Relaxed structures from a DFT study of HF adsorbed on bare Pd(111)

They can include metastable forms and reference structures, such as a clean host or a free molecule. Learned potentials proposed many of the starting structures, and made any amorphous part.

A slab (FHPd64), relaxed in r2SCAN+rVV10 with the first 32 atoms held:
66
Lattice="11.0037 0 0 -5.5019 9.5295 0 0 0 24" pbc="T T F"
Pd 0 1.589 5
Pd 2.751 1.589 5
Pd 5.503 1.589 5
Pd 8.254 1.589 5
Pd -1.375 3.971 5
Pd 1.375 3.971 5
Pd 4.127 3.971 5
Pd 6.878 3.971 5
Pd -2.751 6.354 5
Pd 0 6.354 5
Pd 2.751 6.354 5
Pd 5.503 6.354 5
Pd -4.127 8.736 5
Pd -1.375 8.736 5
Pd 1.375 8.736 5
Pd 4.127 8.736 5
Pd 1.375 0.794 7.246
Pd 4.127 0.794 7.246
Pd 6.878 0.794 7.246
Pd 9.629 0.794 7.246
Pd 0 3.177 7.246
Pd 2.751 3.177 7.246
Pd 5.503 3.177 7.246
Pd 8.254 3.177 7.246
Pd -1.375 5.559 7.246
Pd 1.375 5.559 7.246
Pd 4.127 5.559 7.246
Pd 6.878 5.559 7.246
Pd -2.751 7.942 7.246
Pd 0 7.942 7.246
Pd 2.751 7.942 7.246
Pd 5.503 7.942 7.246
Pd 2.751 -0.001 9.477
Pd 5.504 -0.001 9.482
Pd -1.373 2.381 9.479
Pd 1.377 2.381 9.48
Pd 4.128 2.381 9.481
Pd 6.879 2.381 9.481
Pd -2.749 4.763 9.481
Pd 0.002 4.764 9.482
Pd 2.753 4.763 9.481
Pd 5.504 4.763 9.48
Pd -4.124 7.146 9.48
Pd -1.372 7.145 9.482
Pd 1.376 7.145 9.481
Pd 4.128 7.145 9.48
Pd -5.5 9.527 9.481
Pd 2.754 9.528 9.478
Pd 0.013 1.577 11.736
Pd 2.764 1.578 11.738
Pd 5.514 1.579 11.742
Pd 8.264 1.578 11.737
Pd -1.366 3.957 11.736
Pd 1.39 3.957 11.736
Pd 4.14 3.961 11.737
Pd 6.889 3.961 11.737
Pd -2.74 6.345 11.738
Pd 0.014 6.335 11.741
Pd 2.766 6.344 11.737
Pd 5.515 6.345 11.736
Pd -4.112 8.727 11.738
Pd -1.364 8.732 11.736
Pd 1.388 8.731 11.736
Pd 4.138 8.727 11.736
H -0.147 7.887 13.764
F -0.011 7.212 14.404

A slab (FHPd64), relaxed in r2SCAN+rVV10 with the first 32 atoms held:
66
Lattice="11.0037 0 0 -5.5019 9.5295 0 0 0 24" pbc="T T F"
Pd 0 1.589 5
Pd 2.751 1.589 5
Pd 5.503 1.589 5
Pd 8.254 1.589 5
Pd -1.375 3.971 5
Pd 1.375 3.971 5
Pd 4.127 3.971 5
Pd 6.878 3.971 5
Pd -2.751 6.354 5
Pd 0 6.354 5
Pd 2.751 6.354 5
Pd 5.503 6.354 5
Pd -4.127 8.736 5
Pd -1.375 8.736 5
Pd 1.375 8.736 5
Pd 4.127 8.736 5
Pd 1.375 0.794 7.246
Pd 4.127 0.794 7.246
Pd 6.878 0.794 7.246
Pd 9.629 0.794 7.246
Pd 0 3.177 7.246
Pd 2.751 3.177 7.246
Pd 5.503 3.177 7.246
Pd 8.254 3.177 7.246
Pd -1.375 5.559 7.246
Pd 1.375 5.559 7.246
Pd 4.127 5.559 7.246
Pd 6.878 5.559 7.246
Pd -2.751 7.942 7.246
Pd 0 7.942 7.246
Pd 2.751 7.942 7.246
Pd 5.503 7.942 7.246
Pd 0 -0.001 9.48
Pd 2.751 -0.001 9.479
Pd 8.253 0 9.481
Pd -1.376 2.382 9.481
Pd 1.376 2.382 9.48
Pd 4.127 2.381 9.48
Pd 6.878 2.382 9.479
Pd -2.751 4.766 9.482
Pd 0 4.763 9.479
Pd 2.751 4.765 9.48
Pd 5.502 4.764 9.48
Pd -4.125 7.146 9.481
Pd -1.376 7.146 9.483
Pd 1.378 7.148 9.478
Pd 4.127 7.147 9.48
Pd 0.001 9.528 9.48
Pd 0.009 1.583 11.737
Pd 2.76 1.582 11.736
Pd 5.511 1.58 11.737
Pd 8.261 1.581 11.737
Pd -1.364 3.964 11.738
Pd 1.384 3.965 11.738
Pd 4.134 3.963 11.736
Pd 6.883 3.959 11.736
Pd -2.75 6.344 11.743
Pd 0.015 6.346 11.735
Pd 2.758 6.347 11.739
Pd 5.506 6.346 11.735
Pd -4.119 8.732 11.736
Pd -1.364 8.732 11.737
Pd 1.384 8.727 11.74
Pd 4.134 8.729 11.737
H -1.28 6.886 13.771
F -1.965 6.76 14.402

A slab (FHPd64), relaxed in r2SCAN+rVV10 with the first 32 atoms held:
66
Lattice="11.0037 0 0 -5.5019 9.5295 0 0 0 24" pbc="T T F"
Pd 0 1.589 5
Pd 2.751 1.589 5
Pd 5.503 1.589 5
Pd 8.254 1.589 5
Pd -1.375 3.971 5
Pd 1.375 3.971 5
Pd 4.127 3.971 5
Pd 6.878 3.971 5
Pd -2.751 6.354 5
Pd 0 6.354 5
Pd 2.751 6.354 5
Pd 5.503 6.354 5
Pd -4.127 8.736 5
Pd -1.375 8.736 5
Pd 1.375 8.736 5
Pd 4.127 8.736 5
Pd 1.375 0.794 7.246
Pd 4.127 0.794 7.246
Pd 6.878 0.794 7.246
Pd 9.629 0.794 7.246
Pd 0 3.177 7.246
Pd 2.751 3.177 7.246
Pd 5.503 3.177 7.246
Pd 8.254 3.177 7.246
Pd -1.375 5.559 7.246
Pd 1.375 5.559 7.246
Pd 4.127 5.559 7.246
Pd 6.878 5.559 7.246
Pd -2.751 7.942 7.246
Pd 0 7.942 7.246
Pd 2.751 7.942 7.246
Pd 5.503 7.942 7.246
Pd 0.002 0.001 9.481
Pd 2.754 0 9.482
Pd 5.502 0 9.482
Pd 8.254 0.001 9.48
Pd -1.374 2.383 9.481
Pd 1.377 2.383 9.48
Pd 4.128 2.383 9.48
Pd 6.879 2.383 9.48
Pd -2.748 4.764 9.479
Pd 0.001 4.764 9.479
Pd 2.752 4.765 9.48
Pd 5.504 4.765 9.48
Pd -4.125 7.148 9.479
Pd -1.374 7.149 9.483
Pd 1.378 7.148 9.479
Pd 4.128 7.147 9.48
Pd 0.011 1.585 11.737
Pd 2.761 1.588 11.735
Pd 5.516 1.589 11.735
Pd 8.265 1.585 11.737
Pd -1.363 3.968 11.741
Pd 1.386 3.967 11.739
Pd 4.138 3.968 11.736
Pd 6.89 3.968 11.738
Pd -2.742 6.345 11.736
Pd 0.015 6.343 11.735
Pd 2.762 6.349 11.736
Pd 5.514 6.349 11.737
Pd -4.117 8.73 11.737
Pd -1.365 8.739 11.743
Pd 1.389 8.73 11.736
Pd 4.138 8.731 11.737
H -1.334 7.137 13.758
F -1.351 7.818 14.405

A slab (FHPd64), relaxed in r2SCAN+rVV10 with the first 32 atoms held:
66
Lattice="11.0037 0 0 -5.5019 9.5295 0 0 0 24" pbc="T T F"
Pd 0 1.589 5
Pd 2.751 1.589 5
Pd 5.503 1.589 5
Pd 8.254 1.589 5
Pd -1.375 3.971 5
Pd 1.375 3.971 5
Pd 4.127 3.971 5
Pd 6.878 3.971 5
Pd -2.751 6.354 5
Pd 0 6.354 5
Pd 2.751 6.354 5
Pd 5.503 6.354 5
Pd -4.127 8.736 5
Pd -1.375 8.736 5
Pd 1.375 8.736 5
Pd 4.127 8.736 5
Pd 1.375 0.794 7.246
Pd 4.127 0.794 7.246
Pd 6.878 0.794 7.246
Pd 9.629 0.794 7.246
Pd 0 3.177 7.246
Pd 2.751 3.177 7.246
Pd 5.503 3.177 7.246
Pd 8.254 3.177 7.246
Pd -1.375 5.559 7.246
Pd 1.375 5.559 7.246
Pd 4.127 5.559 7.246
Pd 6.878 5.559 7.246
Pd -2.751 7.942 7.246
Pd 0 7.942 7.246
Pd 2.751 7.942 7.246
Pd 5.503 7.942 7.246
Pd 0.003 0 9.481
Pd 5.504 -0.001 9.48
Pd 8.255 -0.001 9.479
Pd -1.372 2.382 9.48
Pd 1.378 2.382 9.48
Pd 4.128 2.382 9.48
Pd 6.879 2.382 9.48
Pd -2.748 4.762 9.479
Pd 0.002 4.766 9.482
Pd 2.754 4.764 9.48
Pd 5.505 4.765 9.481
Pd -4.126 7.149 9.477
Pd -1.373 7.146 9.483
Pd 1.377 7.146 9.481
Pd 4.128 7.147 9.48
Pd -2.749 9.528 9.48
Pd 0.014 1.581 11.737
Pd 2.764 1.581 11.738
Pd 5.515 1.582 11.737
Pd 8.267 1.583 11.736
Pd -1.364 3.964 11.738
Pd 1.392 3.96 11.736
Pd 4.142 3.963 11.737
Pd 6.891 3.965 11.739
Pd -2.745 6.347 11.734
Pd 0.022 6.345 11.742
Pd 2.77 6.346 11.735
Pd 5.517 6.348 11.739
Pd -4.112 8.727 11.74
Pd -1.364 8.73 11.738
Pd 1.391 8.732 11.736
Pd 4.141 8.73 11.737
H -1.475 6.674 13.783
F -0.774 6.551 14.397

A slab (FHPd64), relaxed in rev-vdW-DF2 with the first 32 atoms held:
66
Lattice="11.0752 0 0 -5.5376 9.5914 0 0 0 24.156" pbc="T T F"
Pd 0 1.599 5.033
Pd 2.769 1.599 5.033
Pd 5.539 1.599 5.033
Pd 8.308 1.599 5.033
Pd -1.384 3.997 5.033
Pd 1.384 3.997 5.033
Pd 4.154 3.997 5.033
Pd 6.923 3.997 5.033
Pd -2.769 6.395 5.033
Pd 0 6.395 5.033
Pd 2.769 6.395 5.033
Pd 5.539 6.395 5.033
Pd -4.154 8.793 5.033
Pd -1.384 8.793 5.033
Pd 1.384 8.793 5.033
Pd 4.154 8.793 5.033
Pd 1.384 0.799 7.293
Pd 4.154 0.799 7.293
Pd 6.923 0.799 7.293
Pd 9.692 0.799 7.293
Pd 0 3.198 7.293
Pd 2.769 3.198 7.293
Pd 5.539 3.198 7.293
Pd 8.308 3.198 7.293
Pd -1.384 5.595 7.293
Pd 1.384 5.595 7.293
Pd 4.154 5.595 7.293
Pd 6.923 5.595 7.293
Pd -2.769 7.994 7.293
Pd 0 7.994 7.293
Pd 2.769 7.994 7.293
Pd 5.539 7.994 7.293
Pd 2.765 0.003 9.538
Pd 5.535 0.003 9.541
Pd 8.304 0.003 9.539
Pd 11.072 0.002 9.54
Pd 1.382 2.4 9.54
Pd 4.151 2.4 9.54
Pd 6.919 2.4 9.54
Pd 9.688 2.4 9.54
Pd -0.003 4.797 9.539
Pd 2.766 4.798 9.54
Pd 5.535 4.798 9.54
Pd 8.303 4.798 9.541
Pd -1.387 7.196 9.541
Pd 1.382 7.196 9.54
Pd 4.15 7.196 9.54
Pd 6.919 7.196 9.541
Pd 0.003 1.598 11.807
Pd 2.771 1.597 11.808
Pd 5.539 1.598 11.811
Pd 8.309 1.598 11.808
Pd -1.382 3.996 11.808
Pd 1.387 3.996 11.807
Pd 4.156 3.996 11.807
Pd 6.924 3.996 11.808
Pd -2.767 6.394 11.811
Pd 0.003 6.393 11.808
Pd 2.771 6.394 11.81
Pd 5.54 6.393 11.808
Pd -4.15 8.792 11.808
Pd -1.384 8.792 11.808
Pd 1.388 8.792 11.807
Pd 4.155 8.791 11.808
H -0.029 8.024 13.835
F 0.023 8.013 14.785

A slab (FHPd64), relaxed in vdW-DF2 with the first 32 atoms held:
66
Lattice="11.5682 0 0 -5.7841 10.0183 0 0 0 25.2312" pbc="T T F"
Pd 0 1.671 5.256
Pd 2.892 1.671 5.256
Pd 5.785 1.671 5.256
Pd 8.677 1.671 5.256
Pd -1.446 4.175 5.256
Pd 1.445 4.175 5.256
Pd 4.339 4.175 5.256
Pd 7.231 4.175 5.256
Pd -2.892 6.68 5.256
Pd 0 6.68 5.256
Pd 2.892 6.68 5.256
Pd 5.785 6.68 5.256
Pd -4.339 9.184 5.256
Pd -1.446 9.184 5.256
Pd 1.445 9.184 5.256
Pd 4.339 9.184 5.256
Pd 1.445 0.835 7.618
Pd 4.339 0.835 7.618
Pd 7.231 0.835 7.618
Pd 10.123 0.835 7.618
Pd 0 3.34 7.618
Pd 2.892 3.34 7.618
Pd 5.785 3.34 7.618
Pd 8.677 3.34 7.618
Pd -1.446 5.844 7.618
Pd 1.445 5.844 7.618
Pd 4.339 5.844 7.618
Pd 7.231 5.844 7.618
Pd -2.892 8.349 7.618
Pd 0 8.349 7.618
Pd 2.892 8.349 7.618
Pd 5.785 8.349 7.618
Pd 0 0 9.963
Pd 2.89 0.002 9.959
Pd 5.784 0.001 9.964
Pd 8.677 0.001 9.96
Pd -1.447 2.505 9.963
Pd 1.446 2.505 9.963
Pd 4.338 2.505 9.963
Pd 7.229 2.505 9.963
Pd -2.893 5.01 9.963
Pd -0.001 5.008 9.961
Pd 2.892 5.01 9.963
Pd 5.784 5.01 9.962
Pd -4.338 7.514 9.963
Pd -1.446 7.515 9.964
Pd 1.446 7.514 9.962
Pd 4.337 7.514 9.962
Pd 0.009 1.665 12.329
Pd 2.902 1.663 12.33
Pd 5.792 1.664 12.333
Pd 8.684 1.665 12.33
Pd -1.438 4.17 12.33
Pd 1.455 4.169 12.329
Pd 4.347 4.169 12.329
Pd 7.239 4.17 12.33
Pd -2.883 6.675 12.333
Pd 0.009 6.672 12.328
Pd 2.901 6.674 12.331
Pd 5.793 6.674 12.329
Pd -4.327 9.179 12.33
Pd -1.438 9.179 12.332
Pd 1.457 9.179 12.328
Pd 4.347 9.179 12.329
H -0.159 8.469 14.528
F 0.003 8.381 15.456
